Relaxed structures: amorphous Pb50Bi30Te20 oxide

A learned potential made each cell by melting and quenching, and DFT then relaxed it at 0 K.

A cell of the glass, with its volume free (Bi12O57Pb21Te9), relaxed in r2SCAN+rVV10:
99
Lattice="12.3226 0 0 0 12.3226 0 0 0 12.3226" pbc="T T T"
O 3.71 3.783 0.018
O 6.161 4.999 0.419
O 9.082 5.817 0.401
O 11.013 0.31 0.665
O 10.782 3.578 0.723
O 5.67 0.802 0.789
Te 5.57 3.156 0.751
O 12.177 6.396 1.035
Pb 7.04 6.905 1.081
O 7.584 2.683 1.167
Bi 12.086 1.977 1.341
Pb 7.531 0.021 1.748
Pb 1.665 7.982 1.78
Bi 4.109 11.897 1.778
Bi 10.473 5.413 1.871
Pb 11.181 10.674 2.075
O 5.817 10.962 2.617
O 3.157 9.937 2.679
O 5.307 7.286 2.777
O 8.283 6.555 3.14
O 0.405 12.074 3.064
O 10.724 2.013 3.19
O 2.487 3.432 3.173
Pb 8.471 3.212 3.27
O 2.229 6.315 3.321
O 0.35 9.116 3.35
Bi 4.462 5.427 3.46
Te 8.93 8.266 3.561
O 4.518 1.486 3.652
O 7.505 1.317 3.845
Bi 0.871 4.697 3.884
O 10.039 11.425 3.939
Pb 5.144 9.196 3.963
Pb 1.782 10.59 4.222
Te 2.747 1.869 4.262
O 6.307 4.228 4.318
O 7.513 9.012 4.491
Bi 11.455 0.678 4.592
O 10.07 7.676 4.927
O 0.698 2.661 5.065
Bi 8.109 11.718 5.2
Pb 5.935 2.255 5.363
O 4.302 6.101 5.48
Pb 11.408 9.365 5.616
O 3.42 2.812 5.731
Bi 2.277 7.299 5.701
O 8.861 4.068 5.751
O 1.466 5.303 5.808
Pb 7.178 5.706 5.819
O 8.929 0.963 6.453
Te 10.079 2.886 6.552
O 1.875 0.655 6.713
O 0.373 7.938 6.736
O 9.278 10.26 6.653
Bi 1.145 3.015 7.114
O 11.503 4.16 7.159
O 6.909 11.414 7.179
O 6.118 4.602 7.455
Pb 3.911 4.802 7.506
Pb 11.011 6.401 7.603
O 2.931 7.169 7.726
Te 3.217 0.061 7.885
Te 8.001 10.044 8.048
O 11.95 1.635 8.052
Pb 12.051 11.751 8.069
O 9.331 2.957 8.263
Pb 7.781 1.142 8.485
O 3.66 1.662 8.695
Pb 5.035 7.832 8.759
O 9.528 8.73 9.056
O 8.764 11.426 9.123
O 1.937 11.69 9.115
O 0.402 6.367 9.212
Bi 1.556 8.238 9.171
Pb 6.741 4.784 9.633
O 9.589 5.981 9.616
O 4.704 5.648 9.757
O 5.623 9.974 9.842
Pb 11.153 2.738 9.877
O 3.398 8.07 10.245
O 11.701 11.767 10.213
O 7.239 7.307 10.337
O 9.421 1.355 10.547
Te 9.108 7.547 10.488
Pb 5.342 0.511 10.835
Bi 2.559 2.881 10.797
Bi 9.842 11.743 11.188
O 5.97 2.758 11.255
Te 0.03 6.134 11.253
O 0.692 7.897 11.306
O 1.639 5.186 11.426
Pb 1.407 11.938 11.444
O 3.277 1.02 11.531
O 0.712 1.884 11.496
Te 5.678 9.578 11.659
Pb 8.719 3.572 11.801
Pb 3.784 6.156 11.769
O 7.199 10.567 12.082
O 4.321 10.831 12.166

A cell of the glass, with its volume free (Bi14O59Pb22Te8), relaxed in r2SCAN+rVV10:
103
Lattice="12.9066 0 0 0 12.9066 0 0 0 12.9066" pbc="T T T"
O 0.973 5.631 0.074
Bi 12.524 10.671 0.22
Te 10.615 0.745 0.515
O 1.658 11.107 0.522
O 12.353 0.049 0.797
O 6.89 6.043 0.817
Pb 6.404 10.166 0.842
Pb 12.231 7.234 0.866
Te 2.594 5.849 1.003
Bi 2.76 9.227 1.044
O 12.593 2.866 1.093
O 4.276 10.802 1.195
O 5.113 8.11 1.301
O 2.664 1.472 1.489
O 9.766 12.655 1.856
O 2.574 4.326 2.071
Bi 4.2 2.589 2.344
Pb 11.46 4.326 2.331
Te 6.393 7.079 2.266
O 7.543 8.553 2.263
Pb 2.908 12.209 2.315
Pb 0.566 1.619 2.644
O 12.411 9.591 2.576
O 0.776 7.109 2.688
O 4.888 0.545 2.89
Pb 10.004 9.9 3.061
O 10.703 7.493 3.314
O 10.868 2.452 3.513
O 2.096 9.42 3.809
Bi 6.565 12.604 3.784
O 0.191 3.828 3.947
Te 0.463 8.571 3.861
O 7.624 1.442 3.954
Bi 9.715 0.652 4.266
O 3.318 2.818 4.259
O 8.123 6.484 4.339
Pb 2.154 4.782 4.546
O 10.259 4.912 4.746
Te 9.874 6.974 4.892
O 10.777 11.041 4.897
O 9.045 8.888 5.054
Pb 8.064 4.053 5.221
Pb 6.83 8.348 5.23
O 11.886 0.711 5.391
Bi 11.519 3.177 5.452
Te 12.609 11.883 5.625
Pb 3.37 12.547 5.607
O 5.754 12.706 5.715
O 9.544 2.243 5.869
O 8.597 12.386 6.236
Pb 4.546 3.064 6.367
O 1.229 12.672 6.549
O 2.64 4.083 6.802
Pb 9.777 10.531 6.868
O 7.206 7.336 7.081
O 4.345 8.311 7.062
O 3.43 1.228 7.177
Bi 8.018 1.176 7.345
Bi 2.632 9.472 7.31
Pb 6.185 11.123 7.252
O 11.873 11.475 7.306
O 8.43 4.657 7.359
Te 0.232 6.159 7.437
O 3.921 11.22 7.377
Pb 1.234 1.644 7.717
O 11.65 7.19 7.887
Bi 9.169 6.575 8.02
O 5.222 5.411 8.122
O 1.612 7.244 8.081
O 6.46 12.889 8.546
Bi 5.586 7.457 8.553
O 4.735 2.868 8.944
O 0.038 5.014 8.907
O 9.368 0.846 8.954
Pb 3.199 4.652 9.022
Pb 6.764 4.01 9.136
Pb 4.413 0.725 9.188
O 2.458 9.666 9.433
O 1.191 0.207 9.486
O 8.366 8.293 9.46
Bi 12.009 12.635 9.835
Bi 10.601 3.132 9.85
O 9.73 5.493 9.858
O 3.831 6.86 10.073
Pb 11.719 6.326 10.528
Bi 2.034 7.917 10.594
O 11.944 1.654 10.813
O 6.727 5.597 10.799
Pb 8.259 0.659 10.864
Pb 2.321 11.569 10.866
O 8.973 2.756 11.136
O 0.079 11.178 11.09
Te 8.664 8.981 11.159
O 11.602 4.287 11.421
O 6.888 8.841 11.807
Bi 5.257 6.859 11.879
O 10.166 12.561 11.91
Pb 0.561 3.126 11.986
Pb 8.613 5.237 12.029
O 9.498 7.556 12.015
O 3.44 8.743 11.985
O 3.806 5.241 12.606
O 0.638 8.685 12.752

A cell of the glass, with its volume free (Bi12O57Pb21Te9), relaxed in r2SCAN+rVV10:
99
Lattice="12.3744 0 0 0 12.3744 0 0 0 12.3744" pbc="T T T"
O 2.769 9.539 0.037
O 7.63 0.111 0.14
Pb 6.031 5.534 0.166
O 10.272 1.051 0.434
Bi 5.154 0.177 0.543
O 11.983 6.383 0.469
Te 8.526 1.604 0.835
O 5.379 7.632 0.835
Pb 11.93 4.141 0.924
O 2.175 4.583 0.91
O 8.013 6.403 0.969
O 10.641 8.811 1.061
O 5.392 10.487 1.086
O 3.003 12.337 1.184
Pb 7.791 8.638 1.337
O 0.644 10.953 1.284
Pb 10.863 11.037 1.735
O 1.358 8.004 1.927
O 4.618 5.194 2.271
Bi 2.306 9.903 2.251
Bi 11.528 7.299 2.359
O 10.514 5.215 2.562
O 5.868 0.466 2.661
Pb 1.7 0.856 2.831
Te 2.692 4.598 2.76
O 3.23 2.797 2.883
Pb 4.579 7.36 2.872
O 0.677 4.101 3.038
Bi 8.433 5.625 2.953
O 9.278 7.609 3.243
O 6.675 7.447 3.488
O 7.727 10.396 3.741
Bi 5.617 10.935 3.719
O 1.264 10.995 3.936
Pb 8.509 0.101 4.309
Pb 5.03 1.887 4.267
O 3.443 0.269 4.385
Pb 11.64 4.116 4.746
O 10.975 1.433 4.94
Bi 7.989 8.32 4.867
O 6.313 0.054 5.189
Pb 2.257 6.991 5.27
O 8.358 6.06 5.361
O 3.025 4.817 5.548
O 3.28 9.386 5.491
Bi 2.35 11.353 5.741
O 6.038 9.554 5.906
O 0.904 3.024 6.013
O 12.236 6.185 6.131
O 4.51 7.179 6.096
Te 12.204 0.848 6.218
Pb 5.864 5.38 6.229
O 8.867 12.282 6.527
O 11.754 11.37 6.613
Te 2.647 3.394 6.748
Pb 9.148 2.26 6.84
Te 4.556 9.007 6.925
Pb 9.877 10.349 7.182
Pb 9.32 6.338 7.29
O 4.226 11.096 7.261
Pb 6.473 11.832 7.321
O 1.912 7.414 7.548
O 11.214 1.584 7.669
O 7.101 6.549 7.918
Te 0.229 6.66 7.903
O 11.732 8.342 7.947
O 4.733 4.389 7.975
O 5.139 1.262 8.139
O 1.954 1.347 8.163
O 9.742 4.271 8.167
O 1.927 4.427 8.166
O 6.611 9.187 8.794
Pb 0.478 10.131 8.841
O 8.412 2.115 9.049
Bi 3.579 0.196 9.094
Pb 3.636 5.944 9.128
O 10.668 10.63 9.283
Bi 0.45 2.467 9.365
Pb 5.691 2.982 9.481
Te 7.294 7.641 9.62
Te 9.087 3.666 9.921
O 0.029 0.536 10.282
O 5.8 6.808 10.384
Pb 7.345 11.051 10.363
Bi 10.361 0.23 10.516
O 10.699 2.949 10.48
O 3.89 1.876 10.576
O 5.21 11.407 10.833
O 0.311 8.972 10.889
O 3.804 4.555 10.972
Bi 10.624 8.915 11.239
O 7.355 8.991 11.321
O 1.402 2.894 11.371
Bi 4.843 9.216 11.752
Pb 1.699 11.503 11.804
O 8.172 2.844 11.862
O 10.568 10.935 11.902
Te 3.154 3.116 11.972
Pb 1.595 7.347 12.121

A cell of the glass, with its volume free (Bi12O55Pb21Te8), relaxed in r2SCAN+rVV10:
96
Lattice="12.4161 0 0 0 12.4161 0 0 0 12.4161" pbc="T T T"
O 11.801 5.09 0.319
O 6.075 7.117 0.271
Pb 0.915 7.354 0.418
Pb 3.827 9.186 0.662
O 8.957 11.382 0.673
O 11.154 8.682 0.813
Pb 11.876 10.737 0.974
O 1.496 9.578 1.115
O 2.156 3.564 1.175
O 5.714 4.441 1.151
O 8.621 7.885 1.185
O 4.287 11.559 1.28
O 7.674 1.218 1.377
Bi 7.39 5.851 1.812
O 2.792 7.435 1.851
Pb 1.432 1.436 1.958
Pb 3.701 5.421 2.484
O 10.078 5.755 2.572
O 0.175 7.015 2.586
Pb 7.521 11.565 2.626
Pb 6.087 2.589 2.726
Bi 12.038 5.002 2.715
O 3.503 1.259 2.785
Bi 10.071 7.984 2.796
O 10.915 0.204 3.039
O 3.954 9.66 2.982
Bi 9.487 2.141 3.113
O 7.945 3.791 3.24
Bi 1.857 8.978 3.222
Te 3.914 11.724 3.157
O 5.661 6.449 3.332
O 11.9 10.081 3.262
O 2.057 11.466 3.31
O 9.231 10.383 3.685
O 8.105 7.238 3.899
O 8.113 0.842 3.99
Te 10.798 11.233 4.262
Te 6.358 7.417 4.804
O 3.139 4.789 4.88
O 11.965 5.096 4.98
O 5.253 2.623 5.14
Pb 8.795 5.01 5.077
Pb 2.981 2.347 5.207
O 10.109 2.444 5.151
O 1.782 7.235 5.254
Pb 11.978 7.211 5.613
O 4.414 7.235 5.732
O 6.861 6.036 5.948
Te 2.979 6.127 6.208
Pb 3.462 9.966 6.22
O 7.698 3.277 6.344
Pb 8.474 1.105 6.449
Pb 11.734 3.304 6.352
O 3.293 12.293 6.401
Te 5.761 3.277 6.859
Pb 0.694 12.24 7.024
O 1.317 10.088 7.15
O 3.725 2.668 7.353
O 10.508 4.852 7.567
O 6.243 1.671 7.724
O 0.24 7.023 7.715
O 2.962 8.011 7.99
O 9.86 2.058 8.097
O 4.767 10.014 8.132
Bi 3.937 0.703 8.26
O 11.39 11.717 8.414
O 8.571 9.784 8.471
Pb 8.75 3.849 8.706
Bi 1.142 8.737 8.746
Pb 8.086 7.692 8.803
O 1.808 0.502 8.863
Bi 11.685 5.602 9.156
Pb 6.859 11.293 9.245
Te 4.48 8.567 9.321
O 10.21 7.036 9.507
Pb 11 1.066 9.688
Pb 10.345 10.186 9.703
O 10.491 3.938 10.275
O 3.035 9.217 10.344
O 9.21 12.046 10.328
O 5.974 9.438 10.402
O 4.016 12.108 10.707
Pb 1.869 11.736 10.812
O 8.416 8.338 10.97
O 3.937 3.019 11.273
Pb 5.422 5.162 11.491
O 6.754 12.296 11.507
Te 2.289 3.797 11.729
O 3.084 5.509 11.861
Bi 9.957 7.161 11.907
Te 8.439 0.477 12.084
O 8.663 5.29 12.194
Bi 4.493 0.915 12.313
Bi 10.181 3.828 12.332
O 2.247 0.969 12.376
Bi 7.005 9.009 12.38
